Relaxed structures: P63/mmc La(0001) on Im-3m Ta(110)

5 cells of La(0001) on 8 of Ta(110), with [1-100] along [001]; the film is strained by +1.4% and −0.6% in the plane and −0.4% along its normal. The learned potential PET-MAD placed the film on the substrate, for up to three pairs of terminations. DFT then relaxed up to 6 Å on each side of the interface, with the rest of the substrate held and the rest of the film rigid, and the same atoms of each slab alone.

The interface (La20Ta40), relaxed in r2SCAN+rVV10:
60
Lattice="-3.8036 -5.3791 0 5.7054 -8.0687 0 0 0 33.6" pbc="T T F"
Ta 0.952 -10.761 6.59
Ta 0.001 -8.071 6.59
Ta 2.853 -8.071 6.59
Ta -0.95 -5.382 6.59
Ta 1.902 -5.382 6.59
Ta -1.901 -2.692 6.59
Ta 0.952 -2.692 6.59
Ta 0.001 -0.003 6.59
Ta 1.902 -9.414 8.795
Ta -1.901 -6.725 8.795
Ta 0.951 -6.725 8.795
Ta 3.804 -6.725 8.795
Ta -2.852 -4.035 8.795
Ta 0 -4.035 8.795
Ta 2.853 -4.035 8.795
Ta -0.951 -1.346 8.795
Ta 0.951 -10.758 11.16
Ta 0 -8.069 11.16
Ta 2.853 -8.069 11.16
Ta -0.951 -5.379 11.16
Ta 1.902 -5.379 11.16
Ta -1.902 -2.69 11.16
Ta 0.951 -2.69 11.16
Ta 0 0 11.16
Ta 1.902 -9.414 13.479
Ta -1.901 -6.731 13.489
Ta 0.953 -6.716 13.479
Ta 3.808 -6.72 13.48
Ta -2.842 -4.03 13.477
Ta 0.01 -4.029 13.502
Ta 2.847 -4.04 13.486
Ta -0.95 -1.348 13.48
Ta 1.894 -13.398 15.712
Ta 2.875 -8.101 15.736
Ta 0.046 -8.043 15.705
Ta 0.911 -10.742 15.763
Ta -0.976 -5.405 15.759
Ta 1.861 -5.39 15.786
Ta -1.857 -2.721 15.758
Ta 0.98 -2.688 15.832
La 2.464 -10.604 18.433
La -0.552 -8.45 18.532
La 2.934 -6.785 18.494
La 0.14 -0.931 18.487
La -0.063 -4.452 18.613
La 1.282 -12.326 21.38
La 1.634 -8.617 21.423
La -1.462 -6.488 21.428
La 2.018 -4.822 21.515
La -1.137 -2.629 21.499
La 2.249 -10.41 24.541
La -0.794 -8.259 24.541
La 2.629 -6.645 24.541
La -0.414 -4.493 24.541
La -0.033 -0.728 24.541
La 1.348 -8.446 27.3
La 4.771 -6.832 27.3
La -1.695 -6.294 27.3
La 1.729 -4.681 27.3
La -1.314 -2.529 27.3

The strained slab of P63/mmc La(0001) alone (La20), relaxed in r2SCAN+rVV10:
20
Lattice="-3.8036 -5.3791 0 5.7054 -8.0687 0 0 0 21.6" pbc="T T F"
La 2.671 -6.452 6.218
La -0.284 -4.321 6.246
La -0.041 -0.629 6.25
La 2.39 -10.322 6.269
La -0.75 -8.221 6.262
La 1.087 -12.034 9.05
La 1.503 -8.254 9.042
La -1.552 -6.095 9.019
La 1.865 -4.522 9.12
La -1.155 -2.367 9.119
La 2.333 -10.251 12.297
La -0.71 -8.099 12.297
La 2.713 -6.485 12.297
La -0.33 -4.333 12.297
La 0.05 -0.568 12.297
La 1.052 -12.052 15.056
La 1.432 -8.286 15.056
La -1.611 -6.135 15.056
La 1.812 -4.521 15.056
La -1.231 -2.369 15.056
